Relaxed structures from a DFT study of the etch step (*GeH)(*Si)2SiH + H2O(g) → (*GeH)(*Si)SiH(OH) + *SiH (H2O breaking the Si-Si back bond) on Si0.5Ge0.5(100)-(2×1), with one H on each dimer atom

They can include metastable forms, forms that only their symmetry keeps from distorting, and reference structures, such as a clean host or a free molecule. Many lattices were held, and may come from another functional. Learned potentials proposed many of the starting structures, and made any amorphous part.

A slab (28 Ge, 26 H, 1 O and 28 Si atoms), relaxed in r2SCAN+rVV10 with the first 32 atoms held:
83
Lattice="11.0667 0 0 0 11.0667 0 0 0 25" pbc="T T F"
H 3.598 0.842 6.015
H 9.121 0.841 6.005
H 4.704 1.916 6.021
H 10.257 1.954 6.036
H 0.807 3.582 6.037
H 6.372 3.599 6.016
H 1.93 4.685 6.029
H 7.483 4.721 6.046
H 9.133 6.326 6.044
H 3.584 6.371 6
H 4.724 7.489 6.036
H 10.237 7.505 6.044
H 0.831 9.102 6.049
H 6.342 9.119 6.042
H 1.928 10.234 6.016
H 7.467 10.225 6.018
Ge 2.767 0 6.959
Ge 8.3 0 6.959
Si 0 2.767 6.959
Ge 5.533 2.767 6.959
Ge 2.767 5.533 6.959
Si 8.3 5.533 6.959
Si 0 8.3 6.959
Si 5.533 8.3 6.959
Si 1.383 1.383 8.343
Ge 6.917 1.383 8.343
Si 4.15 4.15 8.343
Ge 9.683 4.15 8.343
Si 1.383 6.917 8.343
Si 6.917 6.917 8.343
Ge 4.15 9.683 8.343
Ge 9.683 9.683 8.343
Si 2.723 2.807 9.676
Si 0.054 5.51 9.706
Ge 5.53 5.536 9.726
Ge 2.752 8.281 9.747
Si 8.256 8.3 9.689
Si 5.546 11.049 9.721
Ge 11.065 0.046 9.765
Ge 8.334 2.742 9.795
Ge 4.112 1.385 10.998
Ge 9.666 6.898 10.991
Si 1.364 4.12 11.14
Si 6.933 4.168 11.067
Si 1.4 9.71 11.068
Si 9.722 1.403 11.24
Ge 4.156 6.919 11.23
Ge 6.905 9.665 11.174
Si 2.758 -0.001 12.381
Ge 5.534 2.78 12.374
Si 8.276 5.545 12.367
Ge 11.053 8.326 12.368
Si 0.043 2.759 12.601
Ge 2.726 5.482 12.623
Si 5.532 8.308 12.649
Ge 8.346 11.058 12.639
Si 6.982 6.841 13.849
Si 4.079 9.775 13.844
Si 1.456 1.292 13.867
Ge 6.826 1.428 13.936
Ge 9.629 4.234 13.865
Ge 1.291 6.985 13.934
Si 9.785 9.613 13.921
Ge 4.218 4.067 13.966
Si 4.999 0.446 15.121
Si 6.054 5.087 15.122
Si 10.514 6.064 15.132
Ge 8.788 7.794 15.128
Ge 2.266 8.873 15.138
Si 0.507 10.586 15.093
Ge 3.266 2.169 15.185
Ge 7.76 3.326 15.162
H 5.367 0.021 16.504
H 5.722 5.497 16.518
H 10.853 5.681 16.542
H 0.154 10.958 16.494
H 2.883 2.514 16.636
O 0.092 2.703 16.569
H 8.155 2.988 16.625
H 8.368 8.159 16.57
H 2.671 8.524 16.589
H 11.021 3.646 16.727
H 10.319 2.3 16.816

A slab (28 Ge, 26 H, 1 O and 28 Si atoms), relaxed in r2SCAN+rVV10 with the first 32 atoms held:
83
Lattice="11.0667 0 0 0 11.0667 0 0 0 25" pbc="T T F"
H 3.598 0.842 6.015
H 9.121 0.841 6.005
H 4.704 1.916 6.021
H 10.257 1.954 6.036
H 0.807 3.582 6.037
H 6.372 3.599 6.016
H 1.93 4.685 6.029
H 7.483 4.721 6.046
H 9.133 6.326 6.044
H 3.584 6.371 6
H 4.724 7.489 6.036
H 10.237 7.505 6.044
H 0.831 9.102 6.049
H 6.342 9.119 6.042
H 1.928 10.234 6.016
H 7.467 10.225 6.018
Ge 2.767 0 6.959
Ge 8.3 0 6.959
Si 0 2.767 6.959
Ge 5.533 2.767 6.959
Ge 2.767 5.533 6.959
Si 8.3 5.533 6.959
Si 0 8.3 6.959
Si 5.533 8.3 6.959
Si 1.383 1.383 8.343
Ge 6.917 1.383 8.343
Si 4.15 4.15 8.343
Ge 9.683 4.15 8.343
Si 1.383 6.917 8.343
Si 6.917 6.917 8.343
Ge 4.15 9.683 8.343
Ge 9.683 9.683 8.343
Si 2.723 2.807 9.673
Si 0.054 5.513 9.707
Ge 5.531 5.536 9.726
Ge 2.751 8.281 9.747
Si 8.258 8.299 9.69
Si 5.552 11.045 9.718
Ge 11.065 0.046 9.765
Ge 8.333 2.741 9.793
Ge 4.114 1.382 10.987
Ge 9.67 6.903 10.996
Si 1.366 4.123 11.136
Si 6.935 4.168 11.066
Si 1.392 9.701 11.068
Si 9.714 1.395 11.239
Ge 4.16 6.921 11.23
Ge 6.911 9.666 11.176
Ge 5.532 2.778 12.366
Si 8.279 5.544 12.365
Ge 11.038 8.341 12.388
Si 2.768 11.053 12.363
Si 0.04 2.756 12.584
Ge 2.722 5.492 12.621
Si 5.542 8.304 12.65
Ge 8.347 11.053 12.655
Si 1.456 1.277 13.829
Si 4.081 9.768 13.841
Ge 6.826 1.434 13.934
Ge 9.64 4.237 13.858
Si 6.994 6.84 13.854
Ge 1.282 6.989 13.937
Ge 4.222 4.079 13.953
Si 9.776 9.618 13.963
Si 4.984 0.456 15.105
Si 6.059 5.088 15.121
Ge 2.268 8.876 15.14
Si 0.514 10.596 15.101
Ge 3.252 2.181 15.153
Ge 7.768 3.331 15.153
Si 10.524 6.047 15.152
Ge 8.797 7.778 15.151
H 5.333 0.039 16.501
H 5.722 5.493 16.517
H 10.868 5.637 16.544
H 0.21 11.022 16.495
H 2.828 2.515 16.601
H 8.177 2.986 16.614
H 8.355 8.116 16.59
H 2.684 8.53 16.588
O 8.411 11.003 16.602
H 8.418 0.891 16.742
H 7.498 10.748 16.779

A slab (28 Ge, 26 H, 1 O and 28 Si atoms), relaxed in r2SCAN+rVV10 with the first 32 atoms held:
83
Lattice="11.0667 0 0 0 11.0667 0 0 0 25" pbc="T T F"
H 3.598 0.842 6.015
H 9.121 0.841 6.005
H 4.704 1.916 6.021
H 10.257 1.954 6.036
H 0.807 3.582 6.037
H 6.372 3.599 6.016
H 1.93 4.685 6.029
H 7.483 4.721 6.046
H 9.133 6.326 6.044
H 3.584 6.371 6
H 4.724 7.489 6.036
H 10.237 7.505 6.044
H 0.831 9.102 6.049
H 6.342 9.119 6.042
H 1.928 10.234 6.016
H 7.467 10.225 6.018
Ge 2.767 0 6.959
Ge 8.3 0 6.959
Si 0 2.767 6.959
Ge 5.533 2.767 6.959
Ge 2.767 5.533 6.959
Si 8.3 5.533 6.959
Si 0 8.3 6.959
Si 5.533 8.3 6.959
Si 1.383 1.383 8.343
Ge 6.917 1.383 8.343
Si 4.15 4.15 8.343
Ge 9.683 4.15 8.343
Si 1.383 6.917 8.343
Si 6.917 6.917 8.343
Ge 4.15 9.683 8.343
Ge 9.683 9.683 8.343
Si 2.723 2.807 9.673
Si 0.053 5.513 9.707
Ge 5.531 5.537 9.726
Ge 2.751 8.281 9.746
Si 8.258 8.299 9.69
Si 5.551 11.046 9.719
Ge 11.065 0.045 9.765
Ge 8.333 2.741 9.794
Ge 4.116 1.385 10.988
Ge 9.67 6.904 10.997
Si 1.365 4.123 11.136
Si 6.934 4.168 11.066
Si 1.393 9.702 11.069
Si 9.714 1.394 11.239
Ge 4.16 6.923 11.229
Ge 6.911 9.667 11.177
Ge 5.532 2.78 12.369
Si 8.279 5.544 12.364
Ge 11.04 8.341 12.388
Si 2.768 11.054 12.363
Si 0.039 2.756 12.583
Ge 2.722 5.494 12.619
Si 5.542 8.305 12.649
Ge 8.346 11.053 12.657
Si 1.455 1.278 13.829
Si 4.081 9.77 13.841
Ge 6.826 1.436 13.938
Ge 9.639 4.236 13.858
Si 6.994 6.839 13.853
Ge 1.284 6.989 13.937
Ge 4.22 4.082 13.955
Si 9.777 9.618 13.963
Si 4.982 0.459 15.106
Si 6.058 5.089 15.122
Ge 8.798 7.776 15.148
Ge 2.269 8.876 15.138
Si 0.515 10.596 15.102
Ge 3.247 2.184 15.153
Ge 7.767 3.332 15.156
Si 10.526 6.046 15.15
H 5.334 0.041 16.501
H 5.722 5.499 16.518
H 10.869 5.637 16.544
H 0.214 11.02 16.497
H 2.823 2.516 16.602
H 8.177 2.986 16.617
H 8.358 8.109 16.589
H 2.686 8.532 16.586
O 8.437 11.002 16.577
H 7.529 10.721 16.739
H 8.424 0.884 16.752

A slab (28 Ge, 26 H, 1 O and 28 Si atoms), relaxed in r2SCAN+rVV10 with the first 32 atoms held:
83
Lattice="11.0667 0 0 0 11.0667 0 0 0 25" pbc="T T F"
H 3.598 0.842 6.015
H 9.121 0.841 6.005
H 4.704 1.916 6.021
H 10.257 1.954 6.036
H 0.807 3.582 6.037
H 6.372 3.599 6.016
H 1.93 4.685 6.029
H 7.483 4.721 6.046
H 9.133 6.326 6.044
H 3.584 6.371 6
H 4.724 7.489 6.036
H 10.237 7.505 6.044
H 0.831 9.102 6.049
H 6.342 9.119 6.042
H 1.928 10.234 6.016
H 7.467 10.225 6.018
Ge 2.767 0 6.959
Ge 8.3 0 6.959
Si 0 2.767 6.959
Ge 5.533 2.767 6.959
Ge 2.767 5.533 6.959
Si 8.3 5.533 6.959
Si 0 8.3 6.959
Si 5.533 8.3 6.959
Si 1.383 1.383 8.343
Ge 6.917 1.383 8.343
Si 4.15 4.15 8.343
Ge 9.683 4.15 8.343
Si 1.383 6.917 8.343
Si 6.917 6.917 8.343
Ge 4.15 9.683 8.343
Ge 9.683 9.683 8.343
Si 2.724 2.806 9.674
Si 0.054 5.512 9.705
Ge 5.532 5.535 9.728
Ge 2.752 8.281 9.746
Si 8.257 8.3 9.69
Si 5.55 11.046 9.719
Ge 11.064 0.046 9.765
Ge 8.331 2.743 9.793
Ge 4.117 1.385 10.992
Ge 9.667 6.899 10.993
Si 1.367 4.124 11.135
Si 6.933 4.165 11.071
Si 1.395 9.703 11.066
Si 9.713 1.396 11.238
Ge 4.161 6.923 11.23
Ge 6.91 9.667 11.176
Ge 5.537 2.772 12.378
Si 8.277 5.544 12.368
Ge 11.046 8.331 12.377
Si 2.77 11.052 12.365
Si 0.038 2.759 12.582
Ge 2.726 5.491 12.619
Si 5.541 8.308 12.653
Ge 8.342 11.057 12.653
Si 1.46 1.287 13.825
Si 4.087 9.778 13.848
Ge 6.825 1.427 13.95
Ge 9.639 4.237 13.859
Si 6.992 6.841 13.857
Ge 1.285 6.984 13.934
Si 9.773 9.608 13.94
Ge 4.221 4.077 13.956
Si 4.992 0.451 15.134
Si 6.058 5.087 15.123
Si 10.526 6.048 15.149
Ge 8.798 7.778 15.149
Ge 2.273 8.871 15.132
Si 0.519 10.587 15.068
Ge 3.257 2.175 15.156
Ge 7.769 3.331 15.156
H 5.328 0.041 16.526
H 5.722 5.492 16.519
H 10.873 5.641 16.543
H 0.2 11.001 16.473
H 2.817 2.521 16.597
H 8.176 2.998 16.621
H 8.372 8.132 16.589
H 2.666 8.537 16.59
O 8.269 11.042 16.658
H 8.19 0.924 16.82
H 9.176 10.834 16.91

A slab (28 Ge, 26 H, 1 O and 28 Si atoms), relaxed in r2SCAN+rVV10 with the first 32 atoms held:
83
Lattice="11.0667 0 0 0 11.0667 0 0 0 25" pbc="T T F"
H 3.598 0.842 6.015
H 9.121 0.841 6.005
H 4.704 1.916 6.021
H 10.257 1.954 6.036
H 0.807 3.582 6.037
H 6.372 3.599 6.016
H 1.93 4.685 6.029
H 7.483 4.721 6.046
H 9.133 6.326 6.044
H 3.584 6.371 6
H 4.724 7.489 6.036
H 10.237 7.505 6.044
H 0.831 9.102 6.049
H 6.342 9.119 6.042
H 1.928 10.234 6.016
H 7.467 10.225 6.018
Ge 2.767 0 6.959
Ge 8.3 0 6.959
Si 0 2.767 6.959
Ge 5.533 2.767 6.959
Ge 2.767 5.533 6.959
Si 8.3 5.533 6.959
Si 0 8.3 6.959
Si 5.533 8.3 6.959
Si 1.383 1.383 8.343
Ge 6.917 1.383 8.343
Si 4.15 4.15 8.343
Ge 9.683 4.15 8.343
Si 1.383 6.917 8.343
Si 6.917 6.917 8.343
Ge 4.15 9.683 8.343
Ge 9.683 9.683 8.343
Si 2.73 2.8 9.665
Si 0.042 5.541 9.694
Ge 5.527 5.537 9.725
Ge 2.744 8.28 9.749
Si 8.259 8.303 9.699
Si 5.568 11.038 9.729
Ge 11.061 0.044 9.766
Ge 8.333 2.729 9.791
Ge 4.121 1.371 10.988
Ge 9.672 6.921 11.019
Si 1.375 4.161 11.077
Si 6.93 4.155 11.053
Si 1.378 9.696 11.074
Si 9.722 1.395 11.247
Ge 4.158 6.928 11.228
Ge 6.938 9.669 11.215
Si 8.261 5.538 12.348
Ge 5.543 2.756 12.368
Ge 11.063 8.335 12.439
Si 2.754 11.046 12.357
Si 0.041 2.837 12.501
Ge 2.734 5.465 12.598
Si 5.521 8.316 12.659
Ge 8.396 11.049 12.728
Si 1.481 1.411 13.705
Ge 9.613 4.222 13.833
Si 6.934 6.794 13.827
Ge 4.213 4.045 13.945
Ge 1.298 6.922 13.944
Si 4.044 9.773 13.86
Ge 6.816 1.418 13.961
Si 9.793 9.545 14.068
H 0.5 0.539 14.404
Si 4.958 0.452 15.133
Si 6.035 5.053 15.113
Si 10.503 6.004 15.14
Ge 8.723 7.687 15.124
Ge 3.222 2.176 15.161
Ge 7.764 3.316 15.166
Ge 2.367 8.712 15.213
Si 0.301 9.825 15.855
H 5.302 0.039 16.526
H 5.695 5.482 16.501
H 10.838 5.59 16.534
H 3.004 8.166 16.517
H 2.766 2.546 16.586
H 8.195 2.994 16.616
H 8.295 8.027 16.57
O 0.415 0.195 16.684
H 10.881 8.839 16.878
H 0.212 0.116 17.621

A slab (28 Ge, 26 H, 1 O and 28 Si atoms), relaxed in r2SCAN+rVV10 with the first 32 atoms held:
83
Lattice="11.0667 0 0 0 11.0667 0 0 0 25" pbc="T T F"
H 3.598 0.842 6.015
H 9.121 0.841 6.006
H 4.704 1.916 6.021
H 10.257 1.954 6.036
H 0.807 3.582 6.037
H 6.372 3.599 6.017
H 1.93 4.685 6.029
H 7.483 4.721 6.046
H 9.133 6.326 6.044
H 3.584 6.371 6
H 4.724 7.488 6.036
H 10.237 7.505 6.044
H 0.831 9.102 6.049
H 6.342 9.119 6.042
H 1.928 10.234 6.017
H 7.467 10.225 6.018
Ge 2.767 0 6.959
Ge 8.3 0 6.959
Si 0 2.767 6.959
Ge 5.533 2.767 6.959
Ge 2.767 5.533 6.959
Si 8.3 5.533 6.959
Si 0 8.3 6.959
Si 5.533 8.3 6.959
Si 1.383 1.383 8.343
Ge 6.917 1.383 8.343
Si 4.15 4.15 8.343
Ge 9.683 4.15 8.343
Si 1.383 6.917 8.343
Si 6.917 6.917 8.343
Ge 4.15 9.683 8.343
Ge 9.683 9.683 8.343
Si 2.73 2.799 9.665
Si 0.041 5.543 9.693
Ge 5.528 5.536 9.725
Ge 2.745 8.279 9.748
Si 8.26 8.303 9.7
Si 5.567 11.038 9.731
Ge 11.061 0.042 9.766
Ge 8.333 2.728 9.791
Ge 4.118 1.369 10.991
Ge 9.671 6.921 11.022
Si 1.377 4.165 11.072
Si 6.929 4.153 11.052
Si 1.375 9.69 11.072
Si 9.72 1.392 11.246
Ge 4.159 6.928 11.229
Ge 6.94 9.669 11.216
Si 8.258 5.537 12.346
Ge 5.544 2.754 12.37
Ge 11.064 8.334 12.444
Si 2.755 11.033 12.357
Si 0.035 2.847 12.489
Ge 2.731 5.47 12.6
Si 5.521 8.316 12.66
Ge 8.402 11.045 12.733
Si 1.49 1.427 13.68
Ge 9.609 4.224 13.832
Si 6.939 6.797 13.825
Ge 4.225 4.061 13.942
Si 4.039 9.762 13.868
Ge 6.819 1.415 13.96
Ge 1.297 6.921 13.951
Si 9.809 9.551 14.078
H 0.507 0.583 14.419
Si 4.964 0.443 15.13
Ge 3.242 2.181 15.142
Si 6.046 5.058 15.118
Si 10.498 6.004 15.141
Ge 8.724 7.694 15.12
Ge 7.766 3.31 15.169
Ge 2.371 8.697 15.234
Si 0.302 9.802 15.9
H 0.732 0.896 16.416
H 5.297 0.045 16.528
H 5.701 5.486 16.504
H 10.832 5.584 16.533
H 3.029 8.133 16.518
H 2.752 2.529 16.567
H 8.202 2.987 16.616
H 8.292 8.027 16.565
O 0.389 0.096 16.826
H 10.865 8.808 16.892
